Relaxed crystal structures

Fe2TiSn (Fm-3m), relaxed in PBE:
{"group": "Fm-3m", "cell": {"a": 6.038}, "sites": [["Fe", "8c", 0.25, 0.25, 0.25], ["Ti", "4a", 0, 0, 0], ["Sn", "4b", 0.5, 0.5, 0.5]]}

TiFeSi (Ima2), relaxed in PBE:
{"group": "Ima2", "cell": {"a": 6.933, "b": 10.745, "c": 6.259}, "sites": [["Fe", "4a", 0, 0, 0.245], ["Fe", "8c", 0.0339, 0.1233, 0.875], ["Si", "8c", 0.0083, 0.3325, 0.0012], ["Si", "4b", 0.25, 0.97, -0.0106], ["Ti", "4b", 0.25, -0.0033, 0.5805], ["Ti", "4b", 0.25, 0.3042, 0.6971], ["Ti", "4b", 0.25, 0.726, 0.731]]}

TiFeAl (Cmcm), relaxed in PBE:
{"group": "Cmcm", "cell": {"a": 4.944, "b": 8.498, "c": 8.064}, "sites": [["Ti", "8f", 0, 0.3385, 0.067], ["Al", "4a", 0, 0, 0], ["Al", "4c", 0, 0.8185, 0.25], ["Fe", "8g", 0.2562, 0.0766, 0.25]]}

Sc2TiFe2Si3 (Cmcm), relaxed in PBE:
{"group": "Cmcm", "cell": {"a": 3.911, "b": 9.843, "c": 12.548}, "sites": [["Sc", "8f", 0, 0.4244, 0.1144], ["Ti", "4c", 0, 0.1524, 0.25], ["Fe", "8f", 0, 0.7149, 0.0841], ["Si", "8f", 0, 0.1159, 0.0437], ["Si", "4c", 0, 0.8303, 0.25]]}

ScTi2Fe2Si3 (Cmcm), relaxed in PBE:
{"group": "Cmcm", "cell": {"a": 3.716, "b": 9.815, "c": 12.663}, "sites": [["Ti", "8f", 0, 0.4179, 0.1097], ["Sc", "4c", 0, 0.1389, 0.25], ["Fe", "8f", 0, 0.726, 0.0819], ["Si", "8f", 0, 0.1082, 0.0439], ["Si", "4c", 0, 0.8426, 0.25]]}

Sc3Fe2Si3 (Cmcm), relaxed in PBE:
{"group": "Cmcm", "cell": {"a": 3.946, "b": 9.921, "c": 12.884}, "sites": [["Sc", "8f", 0, 0.4193, 0.1126], ["Sc", "4c", 0, 0.1389, 0.25], ["Fe", "8f", 0, 0.7143, 0.0821], ["Si", "8f", 0, 0.117, 0.0406], ["Si", "4c", 0, 0.8285, 0.25]]}

Ti2FeAl (Fm-3m), relaxed in PBE:
{"group": "Fm-3m", "cell": {"a": 6.196}, "sites": [["Ti", "8c", 0.25, 0.25, 0.25], ["Fe", "4a", 0, 0, 0], ["Al", "4b", 0.5, 0.5, 0.5]]}

Ti2FeAl (P4/mmm), relaxed in PBE:
{"group": "P4/mmm", "cell": {"a": 3.081, "c": 6.213}, "sites": [["Fe", "1a", 0, 0, 0], ["Al", "1b", 0, 0, 0.5], ["Ti", "2h", 0.5, 0.5, 0.2243]]}

Sc2TiFe3Si3 (Ima2), relaxed in PBE:
{"group": "Ima2", "cell": {"a": 6.925, "b": 11.258, "c": 6.497}, "sites": [["Fe", "4a", 0, 0, 0.243], ["Fe", "8c", 0.0204, 0.124, 0.8771], ["Si", "8c", 0.0148, 0.3303, -0.0025], ["Si", "4b", 0.25, 0.9903, 0.9987], ["Sc", "4b", 0.25, 0.9947, 0.587], ["Ti", "4b", 0.25, 0.3021, 0.6959], ["Sc", "4b", 0.25, 0.7118, 0.7115]]}

ScTiFe2Si2 (Pmn21), relaxed in PBE:
{"group": "Pmn2_1", "cell": {"a": 4, "b": 6.316, "c": 6.608}, "sites": [["Sc", "2a", 0, 0.7358, 0.68], ["Ti", "2a", 0, 0.2288, 0.7924], ["Fe", "2a", 0, 0.9097, 0.0493], ["Fe", "2a", 0, 0.4012, 0.4371], ["Si", "2a", 0, 0.5484, 0.1058], ["Si", "2a", 0, 0.0398, 0.3798]]}

Ti3Fe2Al3 (P4/mmm), relaxed in PBE:
{"group": "P4/mmm", "cell": {"a": 2.911, "c": 13.529}, "sites": [["Ti", "1a", 0, 0, 0], ["Fe", "2h", 0.5, 0.5, 0.1086], ["Al", "2g", 0, 0, 0.2096], ["Ti", "2h", 0.5, 0.5, 0.3558], ["Al", "1b", 0, 0, 0.5]]}

Ti5Fe4Al7 (P4mm), relaxed in PBE:
{"group": "P4mm", "cell": {"a": 4.088, "c": 13.72}, "sites": [["Ti", "2c", 0.5, 0, 0], ["Fe", "1a", 0, 0, 0.1052], ["Fe", "1b", 0.5, 0.5, 0.1111], ["Al", "2c", 0.5, 0, 0.209], ["Al", "1a", 0, 0, 0.353], ["Ti", "1b", 0.5, 0.5, 0.3583], ["Al", "2c", 0.5, 0, 0.5042], ["Ti", "1a", 0, 0, 0.6532], ["Ti", "1b", 0.5, 0.5, 0.6402], ["Al", "2c", 0.5, 0, 0.7922], ["Fe", "1a", 0, 0, 0.8915], ["Fe", "1b", 0.5, 0.5, 0.8944]]}

ScTi2Fe2Al3 (P4mm), relaxed in PBE:
{"group": "P4mm", "cell": {"a": 2.951, "c": 13.767}, "sites": [["Ti", "1a", 0, 0, 0], ["Fe", "1b", 0.5, 0.5, 0.1059], ["Al", "1a", 0, 0, 0.2042], ["Sc", "1b", 0.5, 0.5, 0.3612], ["Al", "1a", 0, 0, 0.517], ["Ti", "1b", 0.5, 0.5, 0.6543], ["Al", "1a", 0, 0, 0.7961], ["Fe", "1b", 0.5, 0.5, 0.8936]]}
